Relaxed point defects in CdMg2AlLiS5 (C2)

Each is one defect in a periodic cell, named by the atoms that it adds and removes. Nearby atoms may have rearranged, and its site needn't be the most stable one. Unless it was free, the lattice is the bulk crystal's, which may come from another functional.

Ag in place of one Cd atom (AgAl8Cd7Li8Mg16S40, charge +3), relaxed in r2SCAN+rVV10:
80
Lattice="-11.3096 0 -0.0124 -5.6622 0 11.3043 -2.8237 13.6313 -5.6583" pbc="T T T"
S -3.927 13.505 -5.512
S -9.901 12.102 -4.068
Mg -11.205 8.223 -2.855
Mg -5.661 8.275 -2.893
Al -8.461 10.881 -2.83
Al -13.742 10.506 -2.495
S -12.746 12.197 -1.561
S -7.041 12.155 -1.604
S -4.157 9.646 -1.485
S -9.787 9.655 -1.483
S -12.665 6.935 -1.393
S -6.991 6.922 -1.395
S -4.248 3.925 -1.347
S -9.925 3.979 -1.277
Mg -11.376 5.446 0.015
Mg -5.652 5.449 -0.044
Mg -8.495 8.221 0.011
Li -11.254 10.916 0.007
Li -5.699 10.887 -0.007
Cd -14.146 13.627 0.005
Cd -8.463 13.584 -0.04
Al -2.962 2.811 0.093
Mg -14.155 8.2 0.067
Al -8.594 2.913 0.16
S -4.298 1.504 1.331
S -12.842 3.982 1.308
S -7.071 4.019 1.304
S -9.988 6.875 1.379
S -4.353 6.875 1.397
S -15.483 12.068 1.425
S -7.174 9.644 1.492
S -12.78 9.659 1.451
S -9.835 12.158 1.533
S -9.832 1.669 1.604
Mg -16.983 13.485 2.594
Mg -8.428 0.039 2.848
Mg -11.32 8.271 2.836
Al -8.561 10.831 2.81
Al -14.152 10.851 2.779
Mg -11.352 13.553 2.752
Mg -3.037 0.267 2.91
Li -11.499 2.815 2.906
Li -5.727 2.767 2.867
Cd -14.192 5.476 2.891
Cd -8.494 5.477 2.86
Mg -5.68 8.28 2.862
S -6.973 11.962 3.982
S -12.874 12.221 4.049
S -15.424 9.619 4.157
S -9.844 9.657 4.223
S -12.86 1.464 4.303
S -7.162 1.465 4.297
S -9.844 3.911 4.342
S -12.616 6.842 4.301
S -6.983 6.857 4.333
S -4.218 3.907 4.37
Li -11.438 10.937 5.441
Mg -14.081 8.231 5.649
Mg -8.527 8.173 5.649
Li -16.865 10.836 5.642
Al -14.161 2.713 5.679
Al -8.458 2.712 5.656
Mg -11.322 5.322 5.67
Mg -5.664 5.341 5.696
Cd -14.237 13.53 5.677
S -9.748 1.434 7.001
S -4.138 1.427 7.025
S -12.774 3.878 7.017
S -7.095 3.872 7.038
S -15.578 6.842 6.984
S -9.991 6.828 7.022
S -18.435 9.616 7.086
S -12.756 9.736 7.085
Li -11.208 2.712 8.361
Li -5.578 2.663 8.489
Cd -14.132 5.434 8.501
Cd -8.465 5.446 8.477
S -7.326 1.341 10.104
S -13.482 1.086 10.3
Ag -15.717 0.167 11.092

Ag in place of one Cd atom (AgAl8Cd7Li8Mg16S40, charge +2, atomic moments summing to 0.7 μB), relaxed in r2SCAN+rVV10:
80
Lattice="-11.3096 0 -0.0124 -5.6622 0 11.3043 -2.8237 13.6313 -5.6583" pbc="T T T"
S -4.342 13.36 -5.259
S -9.856 12.154 -4.14
Mg -11.184 8.252 -2.85
Mg -5.669 8.272 -2.878
Al -8.414 10.934 -2.897
Al -13.745 10.513 -2.461
S -6.97 12.213 -1.708
S -4.161 9.64 -1.458
S -9.748 9.714 -1.527
S -12.763 12.21 -1.527
S -4.235 3.961 -1.35
S -12.633 6.942 -1.386
S -7.014 6.88 -1.425
S -9.949 3.911 -1.293
Cd -8.388 13.582 -0.093
Al -8.525 2.77 0.033
Mg -11.36 5.405 0.008
Mg -5.695 5.413 -0.032
Mg -8.498 8.22 -0.04
Li -11.228 10.933 0.007
Li -5.698 10.961 -0.025
Al -3.044 2.834 0.15
Mg -14.156 8.175 0.074
S -12.822 3.948 1.317
S -7.15 4.006 1.299
S -9.999 6.891 1.349
S -4.394 1.612 1.435
S -4.354 6.835 1.395
S -7.154 9.621 1.422
S -12.8 9.676 1.435
S -9.755 1.584 1.536
S -15.535 12.111 1.491
S -9.785 12.176 1.516
Mg -2.886 0.269 2.696
Mg -11.386 13.5 2.735
Mg -8.416 0.009 2.838
Cd -8.528 5.471 2.847
Mg -11.321 8.297 2.815
Mg -5.686 8.268 2.834
Al -8.489 10.828 2.77
Al -14.179 10.856 2.783
Mg -16.96 13.573 2.785
Li -11.369 2.775 2.893
Li -5.822 2.814 2.937
Cd -14.172 5.442 2.896
S -6.999 11.95 4.035
S -15.435 9.588 4.147
S -12.872 12.165 4.062
S -9.811 9.668 4.176
S -7.2 1.438 4.343
S -12.843 1.466 4.267
S -12.604 6.856 4.28
S -6.995 6.859 4.321
S -9.84 3.932 4.385
S -4.231 3.917 4.39
Li -11.338 11.012 5.452
Mg -14.067 8.235 5.641
Mg -8.516 8.203 5.639
Li -16.852 10.848 5.63
Cd -11.362 0.027 5.714
Al -14.142 2.702 5.658
Al -8.483 2.702 5.697
Mg -11.31 5.355 5.679
Mg -5.671 5.358 5.706
Ag -18.853 13.511 5.683
S -4.096 1.4 7.012
S -12.758 3.895 6.972
S -15.574 6.855 6.988
S -9.969 6.861 7.029
S -9.78 1.458 7.067
S -7.087 3.868 7.052
S -18.434 9.639 7.109
S -12.716 9.736 7.054
Li -11.371 2.647 8.512
Li -5.563 2.616 8.454
Cd -14.164 5.361 8.484
Cd -8.45 5.46 8.483
S -12.975 1.459 9.95
S -7.507 1.196 10.278
Cd -11.381 0.023 11.269

Ag in place of one Cd atom (AgAl18Cd17Li18Mg36S90, charge -1), relaxed in r2SCAN+rVV10:
180
Lattice="-0.0111 0 16.9657 8.4785 -13.6313 5.6645 8.4785 13.6313 5.6645" pbc="T T T"
S 1.549 1.463 1.372
Mg 2.825 -0.011 2.83
S 1.367 -1.467 4.115
S 4.33 -3.96 4.173
S 4.099 1.458 4.285
S 4.316 6.876 4.284
Mg 8.473 -8.24 5.66
Mg 5.637 -5.385 5.657
Li 2.82 -2.71 5.652
Li 8.477 -2.691 5.667
Cd -0.001 -0.001 5.654
Cd 5.66 0.007 5.662
Al 2.827 2.721 5.659
Al 8.504 2.734 5.682
Mg 5.689 5.406 5.683
Mg 8.468 8.227 5.694
Cd 8.476 13.63 5.666
S 7.036 -9.694 6.972
S 9.806 -6.746 7.033
S 1.542 1.462 7.027
S 7.2 1.453 7.026
S 4.209 3.937 6.958
S 9.85 3.925 6.979
S 6.968 6.911 7.014
S 6.97 -3.962 7.137
S 9.807 9.686 7.138
S 4.277 -1.471 7.193
S 9.939 -1.469 7.211
Li 8.477 -10.953 8.492
Cd 5.648 -8.199 8.487
Cd 11.305 -8.198 8.495
Mg 8.476 -5.32 8.492
Al 5.646 -2.716 8.485
Al 11.307 -2.716 8.499
Mg 2.826 -0.005 8.483
Mg 8.477 0.007 8.492
Li 5.689 2.711 8.497
Li 11.266 2.707 8.487
Ag 8.482 5.479 8.488
Mg 5.677 8.285 8.476
Mg 11.277 8.286 8.507
Al 8.476 10.904 8.492
S 4.32 -3.96 9.833
S 9.983 -3.962 9.847
S 1.36 -1.46 9.77
S 7.015 -1.468 9.772
S 12.676 -1.471 9.791
S 7.145 9.686 9.846
S 7.146 -6.747 9.949
S 4.104 1.465 9.933
S 9.917 -9.694 10.011
S 9.754 1.453 9.957
S 7.107 3.929 10.002
S 12.744 3.936 10.025
S 4.315 6.887 9.951
S 9.986 6.913 9.97
Mg 8.48 -8.239 11.323
Mg 5.645 -5.38 11.312
Mg 11.316 -5.385 11.326
Li 2.822 -2.69 11.308
Li 8.476 -2.691 11.316
Li 14.134 -2.71 11.331
Cd 5.659 0.023 11.312
Cd 11.293 0.006 11.322
Al 2.828 2.718 11.307
Al 8.45 2.736 11.3
Al 14.127 2.72 11.325
Mg 5.693 5.372 11.277
Mg 11.264 5.406 11.299
Mg 8.485 8.228 11.29
S 7.028 -9.689 12.626
S 4.207 3.945 12.609
S 9.86 3.926 12.631
S 9.812 -6.746 12.695
S 1.542 1.467 12.683
S 7.197 1.455 12.702
S 12.854 1.458 12.698
S 6.975 6.889 12.69
S 12.637 6.875 12.699
S 6.971 -3.959 12.791
S 12.623 -3.96 12.811
S 4.283 -1.463 12.848
S 9.786 9.675 12.798
S 9.929 -1.471 12.868
S 15.586 -1.467 12.868
Li 8.474 -10.948 14.148
Cd 11.322 -8.199 14.149
Mg 8.477 -5.32 14.147
Al 5.644 -2.716 14.14
Mg 2.824 -0.003 14.133
Mg 8.473 -0.004 14.146
Li 5.65 2.687 14.134
Li 11.3 2.681 14.145
Cd 8.476 5.429 14.121
Mg 5.651 8.308 14.141
Mg 11.294 8.306 14.136
Al 8.473 10.913 14.148
Cd 5.637 -8.203 14.155
Al 11.302 -2.721 14.151
Mg 14.128 -0.011 14.154
S 1.363 -1.46 15.418
S 7.015 -1.471 15.431
S 12.665 -1.465 15.444
S 4.32 -3.955 15.491
S 9.975 -3.957 15.506
S 7.144 9.679 15.503
S 7.142 -6.744 15.6
S 4.099 1.467 15.592
S 9.753 1.463 15.606
S 15.405 1.462 15.611
S 4.31 6.889 15.602
S 9.961 6.886 15.601
S 9.92 -9.689 15.666
S 7.092 3.944 15.665
S 12.743 3.938 15.675
Cd 8.472 -13.621 16.975
Mg 8.471 -8.242 16.975
Mg 5.638 -5.386 16.972
Mg 11.304 -5.386 16.977
Li 2.813 -2.693 16.968
Li 8.471 -2.696 16.974
Li 14.129 -2.693 16.982
Cd 5.646 0.006 16.967
Cd 11.297 0.006 16.983
Al 2.818 2.718 16.966
Al 8.471 2.721 16.975
Al 14.125 2.718 16.983
Mg 5.65 5.396 16.973
Mg 11.293 5.395 16.976
Mg 8.471 8.251 16.975
S 7.022 -9.689 18.283
S 7.189 1.463 18.344
S 4.199 3.939 18.273
S 9.85 3.944 18.284
S 6.982 6.886 18.349
S 12.633 6.887 18.349
S 9.801 -6.744 18.35
S 6.967 -3.957 18.443
S 12.844 1.467 18.358
S 9.8 9.678 18.447
S 12.622 -3.955 18.458
S 4.277 -1.465 18.506
S 9.927 -1.472 18.518
S 15.58 -1.46 18.531
Li 8.468 -10.949 19.801
Cd 5.62 -8.199 19.8
Cd 11.307 -8.202 19.795
Mg 8.464 -5.32 19.803
Al 5.641 -2.721 19.799
Al 11.297 -2.717 19.809
Mg 8.469 -0.005 19.803
Mg 14.12 -0.004 19.816
Li 5.643 2.682 19.804
Li 11.293 2.687 19.815
Cd 8.466 5.43 19.828
Mg 5.649 8.307 19.813
Mg 11.291 8.306 19.809
Al 8.471 10.912 19.802
S 7.013 -1.47 21.081
S 12.66 -1.464 21.101
S 9.971 -3.959 21.158
S 9.747 1.454 21.246
S 7.157 9.675 21.151
S 9.915 -9.69 21.322
S 7.13 -6.746 21.254
S 15.401 1.466 21.267
S 7.083 3.925 21.318
S 12.737 3.944 21.34
S 9.967 6.889 21.261
Mg 11.297 -5.379 22.638
Li 14.121 -2.69 22.642
Cd 11.284 0.021 22.637
Al 14.115 2.717 22.642
Mg 11.251 5.371 22.672
S 12.84 1.463 24.017
S 12.628 6.888 23.998
S 12.622 -3.961 24.116
S 15.585 -1.461 24.179
Mg 14.118 -0.006 25.466
S 15.401 1.461 26.923
